Relaxed surfaces of Ti7Mn8Sn5 (I4/m)

Miller indices refer to the conventional cell with roughly a = 10.2 Å, c = 6.4 Å. A slab's termination, or an adsorbate's site, needn't be the most stable one. Unless it was free, the lattice is the bulk crystal's, which may come from another functional.

A (001) slab (32 Mn, 20 Sn and 28 Ti atoms, net moment 74.6 μB), relaxed in r2SCAN with the first 40 atoms held:
80
Lattice="9.9797 0 0 0 9.9797 0 0 0 26.4511" pbc="T T F"
Ti 4.99 0 10.716
Mn 1.995 0.958 10.704
Mn 9.022 1.995 10.704
Mn 5.948 2.995 10.727
Mn 2.995 4.032 10.727
Ti 0 4.99 10.716
Mn 6.985 5.948 10.727
Mn 4.032 6.985 10.727
Mn 0.958 7.985 10.704
Mn 7.985 9.022 10.704
Sn 0 0 12.393
Ti 6.996 1.001 12.393
Sn 3.937 2.032 12.393
Ti 1.001 2.984 12.393
Sn 7.948 3.937 12.393
Ti 4.99 4.99 12.393
Sn 2.032 6.043 12.393
Ti 8.979 6.996 12.393
Sn 6.043 7.948 12.393
Ti 2.984 8.979 12.393
Ti 4.99 0 14.07
Mn 1.995 0.958 14.081
Mn 9.022 1.995 14.081
Mn 5.948 2.995 14.058
Mn 2.995 4.032 14.058
Ti 0 4.99 14.07
Mn 6.985 5.948 14.058
Mn 4.032 6.985 14.058
Mn 0.958 7.985 14.081
Mn 7.985 9.022 14.081
Ti 0 0 15.747
Sn 7.021 1.053 15.747
Ti 3.989 2.006 15.747
Sn 1.053 2.958 15.747
Ti 7.973 3.989 15.747
Sn 4.99 4.99 15.747
Ti 2.006 5.991 15.747
Sn 8.927 7.021 15.747
Ti 5.991 7.973 15.747
Sn 2.958 8.927 15.747
Ti 4.99 0 7.263
Mn 1.999 0.993 7.261
Mn 8.986 1.999 7.261
Mn 5.993 3.011 7.282
Mn 3.011 3.986 7.282
Ti 0 4.99 7.263
Mn 6.969 5.993 7.282
Mn 3.986 6.969 7.282
Mn 0.993 7.981 7.261
Mn 7.981 8.986 7.261
Ti 0 0 8.991
Sn 7.016 1.036 9.035
Ti 4.009 1.97 8.99
Sn 1.036 2.963 9.035
Ti 8.01 4.009 8.99
Sn 4.99 4.99 9.047
Ti 1.97 5.971 8.99
Sn 8.944 7.016 9.035
Ti 5.971 8.01 8.99
Sn 2.963 8.944 9.035
Mn 1.994 0.971 17.44
Mn 9.009 1.994 17.44
Mn 5.932 2.994 17.447
Mn 2.994 4.047 17.447
Mn 6.986 5.932 17.447
Mn 4.047 6.986 17.447
Mn 0.971 7.985 17.44
Mn 7.985 9.009 17.44
Ti 4.99 0 17.468
Ti 0 4.99 17.468
Ti 7.037 1.032 19.018
Ti 1.032 2.943 19.018
Ti 4.99 4.99 19.033
Ti 8.947 7.037 19.018
Ti 2.943 8.947 19.018
Sn 0 0 19.094
Sn 3.947 2.029 19.11
Sn 7.951 3.947 19.11
Sn 2.029 6.033 19.11
Sn 6.033 7.951 19.11
